Relaxed crystal structures

Ba2Mn2Sb2O (P63/mmc), relaxed in PBE:
{"group": "P6_3/mmc", "cell": {"a": 4.713, "c": 19.906}, "sites": [["Ba", "2a", 0, 0, 0], ["Ba", "2b", 0, 0, 0.25], ["Mn", "4f", "1/3", "2/3", 0.1516], ["Sb", "4f", "1/3", "2/3", 0.6155], ["O", "2c", "1/3", "2/3", 0.25]]}

NbMnSb (F-43m), relaxed in PBE:
{"group": "F-43m", "cell": {"a": 6.055}, "sites": [["Nb", "4b", 0.5, 0.5, 0.5], ["Mn", "4c", 0.25, 0.25, 0.25], ["Sb", "4a", 0, 0, 0]]}

BaMn2Sb2 (I4/mmm), relaxed in PBE:
{"group": "I4/mmm", "cell": {"a": 4.381, "c": 14.113}, "sites": [["Ba", "2a", 0, 0, 0], ["Mn", "4d", 0, 0.5, 0.25], ["Sb", "4e", 0, 0, 0.3628]]}

BaMnCuSb2 (I-4m2), relaxed in PBE:
{"group": "I-4m2", "cell": {"a": 4.476, "c": 13.011}, "sites": [["Ba", "2a", 0, 0, 0], ["Mn", "2c", 0, 0.5, 0.25], ["Cu", "2d", 0, 0.5, 0.75], ["Sb", "4e", 0, 0, 0.3627]]}

BaMnAgSb2 (I-4m2), relaxed in PBE:
{"group": "I-4m2", "cell": {"a": 4.607, "c": 13.062}, "sites": [["Ba", "2a", 0, 0, 0], ["Mn", "2c", 0, 0.5, 0.25], ["Ag", "2d", 0, 0.5, 0.75], ["Sb", "4e", 0, 0, 0.3695]]}

Ba2Mn3CuSb4 (I-42d), relaxed in PBE:
{"group": "I-42d", "cell": {"a": 6.253, "c": 27.15}, "sites": [["Ba", "8d", 0.7524, 0.25, 0.125], ["Cu", "4a", 0, 0, 0], ["Mn", "4b", 0, 0, 0.5], ["Mn", "8c", 0, 0, 0.2495], ["Sb", "16e", 0.249, 0.247, 0.0563]]}

Li6MnSb3 (I-4m2), relaxed in PBE:
{"group": "I-4m2", "cell": {"a": 4.527, "c": 19.853}, "sites": [["Mn", "2a", 0, 0, 0], ["Li", "2b", 0, 0, 0.5], ["Li", "4e", 0, 0, 0.1606], ["Li", "4e", 0, 0, 0.34], ["Li", "2c", 0, 0.5, 0.25], ["Sb", "4f", 0, 0.5, 0.0776], ["Sb", "2d", 0, 0.5, 0.75]]}

Ba2MnCu3Sb4 (P-4m2), relaxed in PBE:
{"group": "P-4m2", "cell": {"a": 4.558, "c": 12.183}, "sites": [["Ba", "2g", 0, 0.5, 0.7398], ["Mn", "1a", 0, 0, 0], ["Cu", "1b", 0.5, 0.5, 0], ["Cu", "1c", 0.5, 0.5, 0.5], ["Cu", "1d", 0, 0, 0.5], ["Sb", "2g", 0, 0.5, 0.1149], ["Sb", "2g", 0, 0.5, 0.3891]]}

MnNi8Sb (P4/m), relaxed in PBE:
{"group": "P4/m", "cell": {"a": 5.699, "c": 3.661}, "sites": [["Mn", "1a", 0, 0, 0], ["Sb", "1d", 0.5, 0.5, 0.5], ["Ni", "4j", 0.1885, 0.3963, 0], ["Ni", "4k", 0.7022, 0.9092, 0.5]]}

MnNi8Sb (I41/a), relaxed in PBE:
{"group": "I4_1/a", "origin": 1, "cell": {"a": 8.084, "c": 7.278}, "sites": [["Mn", "4a", 0, 0, 0], ["Sb", "4b", 0, 0, 0.5], ["Ni", "16f", 0.2968, 0.1017, 0.9952], ["Ni", "16f", 0.3017, 0.1057, 0.5048]]}

Mn15Ga3Sb2 (I4/mmm), relaxed in PBE:
{"group": "I4/mmm", "cell": {"a": 3.816, "c": 36.365}, "sites": [["Ga", "2a", 0, 0, 0], ["Ga", "4e", 0, 0, 0.2019], ["Sb", "4e", 0, 0, 0.3991], ["Mn", "2b", 0, 0, 0.5], ["Mn", "4e", 0, 0, 0.1009], ["Mn", "4e", 0, 0, 0.2979], ["Mn", "8g", 0, 0.5, 0.0476], ["Mn", "8g", 0, 0.5, 0.1542], ["Mn", "4d", 0, 0.5, 0.25]]}
